Relaxed structures: In0.3125Al0.6875P/AlP on In0.4375Al0.5625P(001)

Each layer is strained to the substrate's lattice, and an alloy is one quasirandom cell.

Bulk In0.3125Al0.6875P, strained in its (001) plane (11 Al, 5 In and 16 P atoms), relaxed in r2SCAN+rVV10:
32
Lattice="7.9875 0 0 0 7.9875 0 0 0 11.0569" pbc="T T T"
In 0.006 4.028 0.695
Al 3.992 4.026 0.69
In 0.009 7.951 0.69
In 3.988 7.955 0.686
P 5.891 4.107 2.098
P 2.097 3.995 2.163
P 5.992 7.882 2.189
P 1.999 0.003 2.254
Al 2.013 2.014 3.537
In 5.976 2.02 3.538
Al 2.013 5.975 3.528
Al 5.976 5.973 3.531
P 7.977 5.976 4.841
P 4.005 5.989 4.865
P 0.098 2.005 4.952
P 3.894 1.998 4.976
Al 3.994 4.024 6.219
Al 7.986 4.021 6.216
Al 3.994 7.957 6.222
Al 7.986 7.955 6.219
P 5.989 3.992 7.55
P 1.997 4.104 7.488
P 2.006 7.879 7.512
P 5.977 0 7.573
In 2.017 2.012 8.906
Al 5.971 2.012 8.911
Al 2.012 5.975 8.906
Al 5.973 5.974 8.901
P 0.008 5.988 10.162
P 7.889 1.996 10.274
P 3.982 5.891 10.253
P 4.093 2.096 10.365

A superlattice of the two layers (39 Al, 9 In and 48 P atoms), relaxed in r2SCAN:
96
Lattice="7.9875 0 0 0 7.9875 0 0 0 32.3903" pbc="T T T"
In 0.032 7.973 0.744
In 3.965 7.974 0.744
In 0.028 4.008 0.753
Al 3.968 4.01 0.755
P 5.893 4.088 2.127
P 2.096 3.992 2.241
P 5.993 7.896 2.214
P 1.998 0.004 2.329
Al 5.976 5.973 3.547
Al 2.013 2.013 3.602
In 5.977 2.018 3.584
Al 2.013 5.976 3.588
P 4.016 5.989 4.898
P 7.967 5.976 4.875
P 0.093 2.005 4.999
P 3.9 1.997 5.023
Al 7.982 4.024 6.249
Al 3.999 4.026 6.252
Al 3.998 7.954 6.255
Al 7.982 7.952 6.252
P 1.998 4.106 7.512
P 2.007 7.877 7.535
P 5.978 -0.001 7.602
P 5.99 3.993 7.58
In 2.017 2.012 8.927
Al 5.973 2.012 8.932
Al 2.012 5.976 8.925
Al 5.975 5.975 8.92
P 0.008 5.989 10.176
P 7.887 1.995 10.294
P 3.984 5.892 10.262
P 4.097 2.095 10.38
In 0.003 4.031 11.762
Al 3.996 4.03 11.75
In 0.005 7.947 11.762
In 3.994 7.951 11.751
P 2.101 3.998 13.21
P 5.888 4.119 13.163
P 2.003 0 13.309
P 5.99 7.872 13.263
Al 2.018 2.019 14.572
In 5.972 2.026 14.582
Al 2.018 5.972 14.574
Al 5.972 5.97 14.616
P 0.013 5.968 15.896
P 3.982 5.985 15.938
P 0.104 2.017 15.97
P 3.89 2.002 16.013
Al 0.023 7.972 17.226
Al 0.024 4.008 17.262
Al 3.972 4.009 17.278
Al 3.972 7.972 17.266
P 6 7.986 18.535
P 1.993 4.011 18.603
P 5.995 3.995 18.552
P 1.987 7.97 18.584
Al 1.994 1.993 19.88
Al 5.994 1.994 19.861
Al 1.993 5.994 19.91
Al 5.994 5.994 19.865
P 3.999 1.995 21.181
P 7.983 1.996 21.186
P 4.005 5.992 21.192
P 7.976 5.992 21.198
Al 3.998 0.002 22.499
Al 7.983 0.002 22.5
Al 3.998 3.992 22.499
Al 7.983 3.991 22.5
P 1.996 0 23.804
P 5.991 0.001 23.811
P 1.995 3.993 23.809
P 5.992 3.992 23.816
Al 1.993 1.993 25.119
Al 5.993 1.993 25.12
Al 1.993 5.994 25.12
Al 5.993 5.994 25.121
P 3.995 1.993 26.42
P 7.985 1.987 26.437
P 3.994 5.994 26.424
P 7.986 6 26.441
Al 3.996 0.003 27.736
Al 3.996 3.991 27.722
Al 7.983 3.991 27.733
Al 7.984 0.003 27.774
P 2.001 3.986 29.021
P 5.985 3.991 29.04
P 2.018 0.008 29.064
P 5.967 0.003 29.082
Al 2.015 5.972 30.333
Al 2.016 2.017 30.366
Al 5.968 2.016 30.381
Al 5.968 5.972 30.371
P 0.006 2 31.622
P 0.018 5.987 31.589
P 3.985 2.099 31.72
P 3.97 5.888 31.687
